Relaxed structures from a DFT study of the aqueous equilibrium [Sc(OH)(H2O)5]²⁺ ⇌ [Sc(OH)2(H2O)4]⁺ + H⁺

They can include metastable forms and fragments. Learned potentials proposed many of the starting structures.

A dissolved species (13 H, 7 O and 1 Sc atoms, charge +2, singlet), relaxed in B3LYP-D4 in a continuum of water:
21
pbc="F F F"
Sc 0.072 -0.158 -0.272
O -1.444 -1.556 0.644
O 0.066 -1.061 -1.966
O -1.95 0.721 -0.803
O -0.252 0.954 1.652
O 0.382 1.947 -0.979
O 2.3 0.087 -0.59
O 1.143 -1.636 1.031
H -2.352 -1.516 0.303
H -1.226 -2.501 0.705
H -0.648 -1.412 -2.514
H -2.499 0.22 -1.427
H -2.54 0.98 -0.076
H -0.245 0.504 2.511
H 0.114 1.84 1.8
H 1.146 2.472 -0.691
H -0.387 2.539 -0.967
H 2.807 0.571 0.082
H 2.569 0.466 -1.443
H 2.112 -1.615 1.076
H 0.831 -1.846 1.926

A dissolved species (11 H, 6 O and 1 Sc atoms, charge +2, singlet), relaxed in B3LYP-D4 in a continuum of water:
18
pbc="F F F"
Sc -0.172 0.388 -0.078
O 0.751 0.224 -2.019
O -0.928 0.22 1.938
O 1.68 1.228 0.735
O -1.767 -0.96 -0.739
O 0.867 -1.526 0.358
O -1.035 2.01 -0.447
H -1.482 2.841 -0.636
H -0.844 -0.574 2.491
H 0.546 0.789 -2.782
H 1.865 1.146 1.686
H -2.209 -1.542 -0.099
H 0.536 -2.417 0.17
H -1.665 0.744 2.292
H 1.75 -1.622 0.748
H -1.66 -1.48 -1.553
H 1.243 -0.545 -2.347
H 2.524 1.075 0.28

A dissolved species (15 H, 8 O and 1 Sc atoms, charge +2, singlet), relaxed in B3LYP-D4 in a continuum of water:
24
pbc="F F F"
Sc 0.042 0.009 0.171
O -1.297 1.935 0.144
O 0.998 1.468 -1.245
O 0.547 0.807 1.898
O -1.979 -0.426 1.235
O -1.547 -0.346 -1.431
O 0.015 -2.14 0.82
O 0.947 -1.321 -1.577
O 2.334 -0.361 0.457
H 0.963 2.409 -1.013
H 2.677 -1.265 0.379
H 0.351 -1.538 -2.311
H -0.131 1.261 2.418
H -1.433 0.08 -2.296
H -0.095 -2.354 1.76
H -2.419 0.424 1.398
H -0.917 2.711 0.586
H 1.923 1.285 -1.478
H 1.782 -1.052 -1.991
H -1.621 2.252 -0.714
H 0.755 -2.683 0.503
H -1.94 -0.869 2.097
H 2.517 -0.086 1.37
H -2.474 -0.199 -1.183

A dissolved species (11 H, 6 O and 1 Sc atoms, charge +2, singlet), relaxed in B3LYP-D4 in a continuum of water:
18
pbc="F F F"
Sc -0.013 -0.042 -0.425
O -2.148 -0.076 -0.131
O 0.055 -2.157 0.146
O -0.105 -0.287 -2.281
O 2.139 0.037 -0.352
O -0.076 2.147 -0.411
O 0.094 0.244 1.776
H -2.806 -0.261 -0.82
H -0.86 2.608 -0.069
H -0.163 -0.424 -3.232
H 0.145 -0.459 2.443
H -0.689 -2.553 0.631
H 2.684 0.129 0.445
H -2.614 -0.039 0.72
H 0.695 2.659 -0.112
H 0.863 -2.534 0.531
H 0.063 1.09 2.25
H 2.736 -0.083 -1.107

A dissolved species (11 H, 6 O and 1 Sc atoms, charge +2, singlet), relaxed in B3LYP-D4 in a continuum of water:
18
pbc="F F F"
Sc -0.168 0.343 -0.052
O 0.555 0.113 -2.084
O -0.937 0.109 1.966
O 1.714 1.172 0.664
O -1.809 -0.971 -0.655
O 0.919 -1.56 0.352
O -0.94 2.022 -0.356
H -1.22 2.93 -0.51
H -0.887 -0.732 2.449
H 0.63 0.859 -2.701
H 1.74 2.068 1.039
H -2.191 -1.608 -0.028
H 0.634 -2.392 -0.06
H -1.74 0.562 2.27
H 1.885 -1.612 0.437
H -1.792 -1.411 -1.522
H 1.222 -0.543 -2.345
H 2.383 0.651 1.138

A dissolved species (11 H, 6 O and 1 Sc atoms, charge +2, singlet), relaxed in B3LYP-D4 in a continuum of water:
18
pbc="F F F"
Sc -0.159 0.389 -0.097
O 0.769 0.216 -2.038
O -0.911 0.217 1.919
O 1.698 1.232 0.703
O -1.754 -0.957 -0.762
O 0.891 -1.531 0.334
O -1.023 2.01 -0.464
H -1.473 2.847 -0.623
H -0.821 -0.572 2.478
H 0.518 0.751 -2.808
H 1.897 1.136 1.649
H -2.165 -1.574 -0.133
H 0.438 -2.388 0.366
H -1.641 0.746 2.279
H 1.652 -1.594 0.933
H -1.664 -1.441 -1.6
H 1.212 -0.582 -2.369
H 2.537 1.096 0.232

A dissolved species with 12 outer waters (37 H, 19 O and 1 Sc atoms, charge +2, singlet), relaxed in B3LYP-D4 in a continuum of water:
57
pbc="F F F"
Sc 0.114 0.683 -1.274
O -1.143 -1.089 -0.709
O 0.07 0.148 -3.142
O -2.049 1.434 -1.182
O 0.205 1.334 0.904
O -0.008 2.879 -1.706
O 2.25 1.42 -1.601
O 1.45 -0.95 -0.492
H -2.11 -1.088 -0.896
H -0.815 -2.012 -0.899
H -0.378 -0.63 -3.501
H -2.772 0.78 -1.293
H -2.23 1.828 -0.294
H 0.496 0.615 1.52
H -0.659 1.67 1.249
H 0.652 3.591 -1.512
H -0.89 3.274 -1.648
H 2.541 1.901 -0.789
H 2.393 2.065 -2.343
H 2.39 -0.984 -0.787
H 1.448 -1.067 0.484
O 2.527 2.85 0.73
H 1.685 2.416 1
H 3.15 2.725 1.461
O -0.459 -3.654 -1.038
H -0.693 -4.015 -0.148
H 0.495 -3.797 -1.127
O -2.349 2.071 1.453
H -2.695 2.861 1.893
H -2.93 1.315 1.718
O 3.931 -0.763 -1.64
H 3.553 0.138 -1.755
H 4.7 -0.644 -1.062
O -1.518 -1.768 1.987
H -1.367 -1.466 1.062
H -1.517 -2.752 1.911
O 2.799 3.35 -3.424
H 2.543 4.036 -2.77
H 2.152 3.435 -4.142
O -3.771 -0.236 1.842
H -3.055 -0.884 2.06
H -4.468 -0.364 2.503
O 1.016 -0.868 2.235
H 1.512 -0.937 3.064
H 0.134 -1.295 2.378
O 1.921 4.716 -1.161
H 1.689 5.613 -0.879
H 2.248 4.242 -0.362
O -3.814 -0.634 -0.886
H -4.565 -1.078 -1.307
H -4.02 -0.552 0.075
O -1.208 -4.459 1.504
H -0.45 -4.81 2.035
H -1.915 -5.118 1.581
O 0.938 -5.364 2.934
H 1.762 -5.249 2.433
H 1.08 -4.861 3.752

A dissolved species with 12 outer waters (37 H, 19 O and 1 Sc atoms, charge +2, singlet), relaxed in B3LYP-D4 in a continuum of water:
57
pbc="F F F"
Sc 0.418 0.088 -0.48
O -0.964 -1.794 -0.436
O 1.03 -0.616 -2.231
O -1.461 0.709 -1.569
O -0.722 0.908 1.302
O 0.684 2.261 -0.836
O 2.581 0.553 -0.215
O 1.026 -1.277 1.154
H -1.718 -1.915 -1.059
H -0.434 -2.623 -0.444
H 0.348 -0.877 -2.872
H -1.532 0.227 -2.431
H -2.29 0.499 -1.065
H -1.258 0.189 1.717
H -1.369 1.644 1.148
H 1.291 2.76 -0.243
H -0.076 2.844 -1.056
H 3.206 -0.121 0.152
H 2.805 1.405 0.223
H 1.162 -2.219 0.901
H 1.689 -1.042 1.845
O -3.725 0.308 -0.076
H -3.421 -0.262 0.662
H -3.619 1.217 0.276
O -2.34 -1.202 1.843
H -2.457 -1.833 2.568
H -1.835 -1.666 1.134
O 1.026 -3.653 -0.133
H 1.706 -3.452 -0.831
H 1.119 -4.589 0.099
O -3.274 -1.967 -1.94
H -3.751 -1.256 -1.474
H -3.839 -2.752 -1.877
O -1.533 -0.885 -3.769
H -2.252 -1.409 -3.35
H -1.892 -0.564 -4.609
O 2.747 -0.463 3.127
H 2.266 0.396 3.231
H 2.652 -0.93 3.971
O -1.672 3.441 -1.581
H -1.858 4.011 -2.342
H -1.791 2.512 -1.88
O 2.559 3.01 0.976
H 3.175 3.741 1.13
H 2.17 2.759 1.849
O -2.674 2.752 0.855
H -2.426 3.235 0.034
H -2.915 3.424 1.51
O 2.675 -2.698 -2.034
H 3.518 -2.378 -1.68
H 2.103 -1.88 -2.132
O 1.25 1.816 3.034
H 0.481 1.512 2.493
H 0.876 2.235 3.824
O 4.368 -1.114 0.969
H 3.938 -0.965 1.84
H 4.231 -2.055 0.78

A dissolved species with 12 outer waters (35 H, 18 O and 1 Sc atoms, charge +2, singlet), relaxed in B3LYP-D4 in a continuum of water:
54
pbc="F F F"
Sc -0.289 0.653 0.66
O 0.699 0.912 -1.191
O -1.168 0.159 2.573
O 1.562 1.194 1.634
O -1.953 -0.257 -0.336
O 0.556 -1.45 0.757
O -1.059 2.469 0.768
H -0.527 3.274 0.692
H -1.368 -0.775 2.812
H 0.334 1.425 -1.968
H 1.566 1.42 2.611
H -2.543 -0.894 0.158
H 0.469 -1.957 -0.096
H -1.857 0.771 2.918
H 1.525 -1.427 0.935
H -1.852 -0.622 -1.254
H 1.415 0.297 -1.513
H 2.319 0.589 1.454
O -0.344 2.247 -3.221
H -0.555 1.571 -3.907
H 0.272 2.862 -3.647
O 2.554 -0.883 -1.856
H 3.055 -0.833 -2.705
H 1.94 -1.648 -1.924
O -1.234 -2.542 2.573
H -0.464 -2.385 1.981
H -0.958 -3.199 3.23
O -0.62 3.417 4.718
H -0.933 3.354 5.633
H -1.38 3.115 4.163
O -2.517 2.459 2.991
H -3.439 2.738 2.892
H -2.072 2.599 2.105
O 0.468 -2.67 -1.64
H -0.316 -2.305 -2.124
H 0.419 -3.634 -1.722
O 1.552 1.853 4.203
H 1.483 1.067 4.765
H 0.748 2.396 4.417
O -0.982 0.165 -4.92
H -1.692 0.323 -5.563
H -0.241 -0.183 -5.443
O 3.935 -0.648 -4.223
H 3.958 -1.472 -4.735
H 4.87 -0.424 -4.084
O -1.653 -1.402 -2.768
H -2.419 -1.942 -3.015
H -1.437 -0.858 -3.564
O -3.424 -2.054 0.982
H -2.745 -2.352 1.631
H -4.132 -1.663 1.516
O 3.222 -0.797 0.781
H 4.049 -1.21 1.068
H 3.202 -0.842 -0.206

A dissolved species with 12 outer waters (35 H, 18 O and 1 Sc atoms, charge +2, singlet), relaxed in B3LYP-D4 in a continuum of water:
54
pbc="F F F"
Sc -0.713 0.644 0.474
O -0.235 0.537 -1.622
O -1.328 0.492 2.52
O 1.305 1.356 1.017
O -2.469 -0.464 0.009
O 0.314 -1.354 0.692
O -1.222 2.542 0.316
H -2.08 2.861 0.001
H -1.174 -0.372 2.969
H 0.373 1.234 -1.984
H 1.492 2.232 0.595
H -2.822 -1.087 0.708
H 0.002 -2.07 0.071
H -1.171 1.228 3.181
H 1.293 -1.297 0.574
H -2.544 -0.955 -0.853
H 0.075 -0.305 -2.047
H 2.041 0.732 0.774
O -2.637 -1.991 -2.192
H -3.499 -2.395 -2.37
H -2.283 -1.682 -3.069
O -1.386 -1.236 -4.475
H -1.5 -0.298 -4.694
H -0.498 -1.294 -4.054
O 3.102 -0.071 -2.36
H 2.698 0.826 -2.447
H 3.944 -0.037 -2.838
O -0.47 -3.212 -1.056
H -0.576 -4.137 -0.786
H -1.331 -2.931 -1.45
O 1.088 3.726 -0.261
H 1.25 4.615 0.087
H 0.133 3.498 -0.074
O 1.642 2.284 -2.481
H 1.518 2.763 -3.315
H 1.552 2.955 -1.759
O 1.849 2.276 3.633
H 1.708 1.875 2.747
H 2.302 1.591 4.149
O -0.812 2.482 4.185
H -1.015 2.292 5.114
H 0.176 2.458 4.119
O -3.288 -2.23 1.834
H -2.488 -2.301 2.403
H -3.988 -1.903 2.419
O 0.85 -1.59 -2.895
H 0.687 -2.321 -2.264
H 1.758 -1.245 -2.746
O -0.831 -2.113 3.092
H -0.352 -2.58 3.792
H -0.223 -2.041 2.322
O 2.917 -0.632 0.276
H 3.75 -0.875 0.705
H 3.116 -0.479 -0.684

A dissolved species with 12 outer waters (39 H, 20 O and 1 Sc atoms, charge +2, singlet), relaxed in B3LYP-D4 in a continuum of water:
60
pbc="F F F"
Sc 0.089 -0.677 -0.26
O -1.714 0.8 -0.104
O 0.719 1.313 -1.234
O 0.326 -0.028 1.66
O -1.69 -1.827 0.619
O -1.271 -1.15 -2.001
O 0.684 -2.788 -0.006
O 1.405 -1.364 -2.161
O 2.399 -0.475 0.087
H 1.126 1.869 -0.529
H 2.776 -0.905 -0.697
H 1.025 -2.133 -2.611
H -0.485 0.199 2.148
H -1.179 -0.651 -2.852
H 0.359 -3.247 0.803
H -2.43 -1.314 1.03
H -1.604 1.54 0.535
H 1.326 1.293 -2.001
H 1.561 -0.684 -2.862
H -1.885 1.258 -0.954
H 1.63 -3.067 -0.114
H -1.452 -2.505 1.285
H 2.816 -0.934 0.854
H -2.215 -1.136 -1.783
O -1.016 0.423 -4.216
H -1.561 0.308 -5.009
H -1.367 1.22 -3.74
O -1.327 2.981 1.61
H -1.676 3.861 1.407
H -0.346 3.029 1.514
O 1.246 -1.766 3.408
H 1.171 -1.386 4.296
H 0.911 -1.059 2.766
O 1.649 0.766 -3.785
H 2.278 0.901 -4.509
H 0.748 0.72 -4.184
O 3.582 -1.955 2.093
H 2.823 -1.932 2.731
H 4.36 -1.633 2.572
O -3.718 -0.637 2.001
H -3.167 -0.006 2.525
H -4.318 -0.08 1.483
O -1.606 2.333 -2.441
H -1.868 3.282 -2.51
H -0.699 2.31 -2.076
O 1.293 2.412 1.213
H 1.058 1.481 1.504
H 2.113 2.651 1.668
O 3.241 -3.677 -0.035
H 3.525 -3.125 0.729
H 3.792 -3.382 -0.777
O -0.429 -3.599 2.336
H -0.469 -4.488 2.716
H 0.163 -3.055 2.915
O -1.934 0.95 3.305
H -1.945 1.139 4.255
H -1.795 1.814 2.853
O -2.435 4.946 -2.697
H -2.869 5.291 -1.9
H -1.719 5.576 -2.875

A dissolved species with 12 outer waters (39 H, 20 O and 1 Sc atoms, charge +2, singlet), relaxed in B3LYP-D4 in a continuum of water:
60
pbc="F F F"
Sc 0.276 -0.281 1.145
O -1.628 3.569 -0.398
O 1.337 0.73 -0.571
O 0.817 1.494 2.006
O -1.423 0.15 2.522
O -1.396 -0.019 -0.21
O -0.15 -2.157 2.279
O 0.604 -1.963 -0.396
O 2.285 -0.943 1.773
H 1.471 1.701 -0.471
H 2.759 -1.566 1.167
H 0.437 -1.693 -1.312
H 0.328 1.72 2.81
H -1.219 -0.017 -1.178
H -1.105 -2.402 2.351
H -1.941 0.964 2.251
H -0.656 3.564 -0.245
H 2.156 0.346 -0.982
H 1.52 -2.34 -0.395
H -1.745 3.225 -1.308
H 0.322 -2.951 1.983
H -2.076 -0.574 2.636
H 2.897 -0.188 1.954
H -2.298 -0.405 -0.062
O -2.836 -2.227 2.44
H -3.472 -2.61 3.062
H -3.341 -1.945 1.638
O -5.267 1.17 0.983
H -5.754 1.642 0.288
H -5.911 1.046 1.699
O 4.718 -4.818 -0.315
H 4.734 -5.228 -1.195
H 5.653 -4.695 -0.088
O 3.458 1.436 2.373
H 3.884 1.877 1.622
H 2.484 1.624 2.267
O 1.076 3.335 0.176
H 0.982 2.779 1.006
H 1.728 4.024 0.372
O -3.852 -1.043 0.227
H -4.271 -1.506 -0.514
H -4.449 -0.287 0.455
O -0.363 0.335 -2.72
H 0.306 0.638 -2.065
H -0.856 1.146 -2.981
O 1.712 -0.929 -4.044
H 1.503 -1.869 -4.156
H 0.883 -0.518 -3.702
O 3.361 -0.433 -1.936
H 4.122 0.096 -2.218
H 2.842 -0.635 -2.759
O -1.893 2.622 -3.085
H -1.601 3.295 -3.72
H -2.806 2.419 -3.343
O 3.225 -2.52 -0.185
H 3.501 -1.875 -0.876
H 3.788 -3.326 -0.266
O -2.793 2.309 1.766
H -2.395 2.721 0.96
H -3.673 1.98 1.484

A dissolved species with 12 outer waters (39 H, 20 O and 1 Sc atoms, charge +2, singlet), relaxed in B3LYP-D4 in a continuum of water:
60
pbc="F F F"
Sc 0.905 0.713 0.155
O 1.289 -0.133 2.193
O 1.984 2.233 0.961
O -0.987 1.125 1.219
O -0.43 -0.426 -1.145
O -0.102 2.431 -1.038
O -2.485 -2.358 1.076
O 2.105 -1.118 -0.09
O 2.151 1.078 -1.711
H 0.627 -0.804 2.498
H 1.323 0.564 2.881
H 1.828 3.11 0.58
H -1.041 1.102 2.212
H -1.855 0.793 0.875
H -1.181 0.049 -1.577
H -0.204 -1.183 -1.737
H 0.531 2.821 -1.66
H -0.425 3.163 -0.452
H -2.764 -1.516 0.657
H -2.006 -2.872 0.391
H 1.839 -1.942 0.392
H 2.323 -1.384 -1.013
H 2.288 0.279 -2.267
H 3.052 1.362 -1.422
O -3.302 0.181 0.186
H -3.178 0.549 -0.721
H -4.134 0.548 0.52
O -1.094 3.972 0.93
H -1.976 4.348 0.789
H -1.252 3.066 1.267
O 1.22 -3.369 1.149
H 0.678 -3.021 1.9
H 1.845 -4.003 1.531
O 4.362 1.965 -0.338
H 3.613 2.064 0.306
H 4.897 1.233 0.004
O -0.818 -3.97 -0.57
H -1.048 -4.911 -0.602
H -0.044 -3.9 0.041
O 1.468 2.307 3.558
H 1.742 2.419 2.6
H 2.254 2.473 4.099
O 0.002 -2.599 -2.74
H -0.633 -2.664 -3.469
H -0.31 -3.229 -2.039
O -0.473 -2.074 2.825
H -1.283 -2.131 2.245
H -0.747 -2.321 3.72
O -2.364 1.205 -2.141
H -1.685 1.877 -1.926
H -2.502 1.232 -3.118
O -2.691 1.277 -4.865
H -2.686 0.397 -5.275
H -3.528 1.674 -5.152
O -1.104 1.379 3.893
H -0.195 1.753 3.96
H -1.066 0.54 4.377
O 2.455 -1.458 -2.771
H 1.633 -1.978 -2.931
H 3.178 -1.918 -3.222

A dissolved species with 12 outer waters (39 H, 20 O and 1 Sc atoms, charge +2, singlet), relaxed in B3LYP-D4 in a continuum of water:
60
pbc="F F F"
Sc 0.307 -0.225 -0.428
O 1.26 -2.633 3.999
O 1.254 0.775 1.074
O -1.438 -0.13 0.888
O -1.035 -0.635 -2.177
O -0.542 1.888 -0.856
O -0.238 -2.364 -0.22
O 2.203 -1.439 -0.252
O 1.664 0.515 -2.011
H 0.423 -2.927 4.389
H 1.17 -1.651 3.898
H 0.94 1.677 1.23
H -1.46 0.404 1.717
H -2.361 -0.182 0.541
H -1.753 0.019 -2.346
H -1.425 -1.53 -2.374
H 0.123 2.477 -1.282
H -0.821 2.376 -0.033
H -1.192 -2.589 -0.114
H 0.275 -2.902 0.429
H 2.193 -2.157 0.425
H 2.974 -0.868 -0.057
H 1.504 0.123 -2.905
H 1.705 1.495 -2.138
O 3.82 0.786 0.535
H 4.352 0.667 1.336
H 2.865 0.847 0.845
O 1.587 -3.447 1.46
H 1.472 -3.212 2.421
H 1.956 -4.342 1.43
O 1.074 0.06 3.612
H 1.756 0.545 4.1
H 1.227 0.274 2.641
O -1.14 3.28 1.364
H -1.272 2.652 2.11
H -1.953 3.806 1.322
O -1.34 1.263 3.228
H -0.503 0.861 3.569
H -2.017 1.119 3.906
O -3.899 -0.323 -0.259
H -4.673 0.016 0.216
H -3.726 0.308 -0.995
O 1.601 3.211 -1.957
H 1.676 3.761 -2.751
H 2.427 3.362 -1.423
O -2.184 -2.977 -2.831
H -1.529 -3.668 -3.012
H -2.531 -3.178 -1.932
O -2.934 -2.915 -0.21
H -3.413 -3.515 0.38
H -3.411 -2.054 -0.187
O -2.882 1.361 -2.17
H -3.185 1.915 -2.904
H -2.116 1.822 -1.753
O 3.868 3.339 -0.504
H 3.85 3.948 0.25
H 3.923 2.435 -0.102
O 0.842 -0.7 -4.293
H 0.005 -0.696 -3.782
H 0.679 -0.126 -5.057
